Relaxed structures: Pnma Sb2S3(100) on P-4m2 InGaSb2(100) [zincblende (110)]

2 cells of Sb2S3(100) on 3 of InGaSb2(100), with [010] along [011]; the film is strained by +1.5% and −2.6% in the plane and +0.5% along its normal. The learned potential PET-MAD placed the film on the substrate, for up to three pairs of terminations. DFT then relaxed up to 6 Å on each side of the interface, with the rest of the substrate held and the rest of the film rigid, and the same atoms of each slab alone.

The strained slab of Pnma Sb2S3(100) alone (48 S and 32 Sb atoms), relaxed in r2SCAN+rVV10:
80
Lattice="4.4447 6.3882 0 -8.8893 6.3882 0 0 0 35.84" pbc="T T F"
S -1.407 3.05 6.906
S 0.815 6.245 6.906
Sb -1.626 5.579 7.617
Sb 0.596 8.774 7.615
S 2.002 3.01 7.718
S 4.224 6.205 7.717
S -4.228 5.03 8.791
S -2.005 8.224 8.794
Sb -0.042 2.059 8.883
Sb 2.18 5.253 8.883
Sb -4.857 7.885 9.62
Sb -2.634 11.081 9.619
S -0.873 5.058 9.877
S 1.348 8.252 9.875
S -7.042 7.029 10.68
S -4.819 10.223 10.679
Sb -3.386 4.429 11.024
Sb -1.163 7.622 11.027
S -3.703 7.042 11.685
S -1.481 10.236 11.684
S -0.338 2.247 12.687
S 1.885 5.441 12.687
Sb -6.709 9.259 13.337
Sb -4.487 12.454 13.337
S -1.445 5.422 13.629
S 0.777 8.617 13.629
S -6.412 6.647 14.487
S -4.19 9.841 14.487
Sb -1.544 3.122 14.746
Sb 0.678 6.316 14.746
Sb -3.495 6.949 15.339
Sb -1.272 10.143 15.339
S 1.357 3.435 15.6
S 3.579 6.629 15.6
S -3.61 4.665 16.474
S -1.388 7.859 16.474
Sb -7.233 7.194 16.758
Sb -5.011 10.388 16.758
S -4.71 7.824 17.397
S -2.487 11.018 17.397
S -1.381 3.037 18.445
S 0.841 6.231 18.445
Sb -1.679 5.599 19.095
Sb 0.544 8.793 19.095
S 1.953 3.051 19.382
S 4.175 6.245 19.382
S -4.2 5.024 20.246
S -1.977 8.218 20.246
Sb -0.169 2.156 20.497
Sb 2.053 5.35 20.497
Sb -4.888 7.917 21.098
Sb -2.666 11.111 21.098
S -0.851 5.041 21.358
S 1.371 8.235 21.358
S -7 7.011 22.223
S -4.778 10.205 22.223
Sb -3.382 4.459 22.509
Sb -1.16 7.653 22.509
S -3.674 7.037 23.154
S -1.452 10.231 23.154
S -0.376 2.251 24.156
S 1.847 5.446 24.156
Sb -6.732 9.221 24.834
Sb -4.51 12.415 24.834
S -1.491 5.438 25.178
S 0.731 8.632 25.178
S -6.451 6.669 25.965
S -4.229 9.863 25.965
Sb -1.513 3.081 26.229
Sb 0.709 6.275 26.229
Sb -3.364 6.842 26.943
Sb -1.142 10.036 26.943
S 1.298 3.454 27.057
S 3.521 6.648 27.057
S -3.581 4.625 28.139
S -1.358 7.819 28.139
Sb -7.196 7.177 28.232
Sb -4.973 10.371 28.232
S -4.762 7.852 28.923
S -2.539 11.046 28.923

The interface (15 Ga, 15 In, 48 S and 62 Sb atoms), relaxed in r2SCAN+rVV10:
140
Lattice="4.4447 6.3882 0 -8.8893 6.3882 0 0 0 57.6" pbc="T T F"
Sb -2.229 4.46 6.646
Sb 2.215 4.46 6.646
Sb -2.229 10.848 6.646
In -4.452 5.939 7.397
In -0.007 5.939 7.397
In -4.452 12.327 7.397
Ga -2.217 3.246 9.028
Ga 2.228 3.246 9.028
Ga -2.217 9.634 9.028
Sb 0.003 1.752 9.088
Sb -4.441 8.14 9.088
Sb 0.003 8.14 9.088
In 0 0 11.306
Sb -2.222 4.681 11.306
Sb 2.222 4.681 11.306
In -4.445 6.388 11.306
In 0 6.388 11.306
Sb -2.222 11.069 11.306
Sb 0 1.708 13.528
Ga -2.222 3.194 13.528
Ga 2.222 3.194 13.528
Sb -4.445 8.096 13.528
Sb 0 8.096 13.528
Ga -2.222 9.582 13.528
In 0 0 15.75
Sb -2.222 4.681 15.75
Sb 2.222 4.681 15.75
In -4.445 6.388 15.75
In 0 6.388 15.75
Sb -2.222 11.069 15.75
Sb 0 1.708 17.973
Ga -2.222 3.194 17.973
Ga 2.222 3.194 17.973
Sb -4.445 8.096 17.973
Sb 0 8.096 17.973
Ga -2.222 9.582 17.973
In 0 0 20.195
Sb -2.222 4.681 20.195
Sb 2.222 4.681 20.195
In -4.445 6.388 20.195
In 0 6.388 20.195
Sb -2.222 11.069 20.195
Ga -2.146 9.508 22.343
Ga -2.19 3.193 22.413
Sb -4.42 8.091 22.436
Ga -6.67 9.541 22.385
Sb 0.005 1.646 22.47
Sb 0.075 8.034 22.464
Sb -6.479 4.666 24.501
In -4.414 12.449 24.522
Sb 2.183 4.545 24.644
Sb -2.156 4.733 24.586
In -4.323 6.486 24.74
In 0.068 6.435 24.803
Ga -2.176 9.181 26.325
Sb 0.018 1.664 26.466
Ga -6.443 9.242 26.712
Ga -2.174 3.275 26.803
Sb 0.093 8.089 27.104
Sb -4.233 7.843 27.21
S 1.791 3.994 28.68
S -0.481 1.034 28.85
Sb -0.955 3.482 29.338
Sb 1.345 6.68 29.661
S -3.703 10.457 29.712
S -5.984 7.077 29.78
S -3.176 2.718 30.663
S -1.018 6.169 30.81
Sb -5.86 9.492 30.751
Sb -7.819 6.092 31.149
Sb -3.938 5.703 31.632
Sb -1.612 8.674 31.694
S 2.354 5.893 31.895
S 0.201 2.853 32.028
S -6.102 4.956 32.719
S -3.847 7.968 32.693
Sb -2.301 2.237 33.038
Sb 0.054 5.168 32.96
S -2.697 4.739 33.594
S -0.409 8.127 33.718
S -8.28 6.456 34.768
S -6.057 9.65 34.768
Sb -5.762 7.08 35.418
Sb -3.54 10.274 35.418
S -0.498 3.243 35.71
S 1.724 6.437 35.71
S -5.465 4.468 36.569
S -3.243 7.662 36.569
Sb -0.597 0.943 36.827
Sb 1.625 4.137 36.827
Sb -2.547 4.77 37.42
Sb -0.325 7.964 37.42
S -6.585 7.644 37.682
S -4.363 10.838 37.682
S -2.663 2.486 38.556
S -0.44 5.68 38.556
Sb -6.286 5.015 38.839
Sb -4.064 8.209 38.839
S -3.763 5.645 39.478
S -1.54 8.839 39.478
S -0.434 0.858 40.526
S 1.788 4.052 40.526
Sb -0.731 3.42 41.176
Sb 1.491 6.614 41.176
S -5.989 7.26 41.463
S -3.767 10.454 41.463
S -3.252 2.845 42.328
S -1.03 6.039 42.328
Sb -8.111 6.365 42.579
Sb -5.889 9.559 42.579
Sb -3.941 5.738 43.179
Sb -1.718 8.932 43.179
S 0.096 2.861 43.439
S 2.319 6.056 43.439
S -6.053 4.832 44.304
S -3.83 8.026 44.304
Sb -2.435 2.28 44.591
Sb -0.213 5.474 44.591
S -2.727 4.858 45.235
S -0.505 8.052 45.235
S -8.318 6.46 46.238
S -6.096 9.655 46.238
Sb -5.785 7.042 46.915
Sb -3.562 10.236 46.915
S -0.544 3.259 47.26
S 1.678 6.453 47.26
S -5.504 4.489 48.046
S -3.282 7.684 48.046
Sb -0.566 0.902 48.31
Sb 1.656 4.096 48.31
Sb -2.417 4.663 49.024
Sb -0.194 7.857 49.024
S -6.644 7.663 49.138
S -4.422 10.857 49.138
S -2.634 2.446 50.221
S -0.411 5.64 50.221
Sb -6.248 4.998 50.314
Sb -4.026 8.192 50.314
S -3.815 5.673 51.005
S -1.592 8.867 51.005
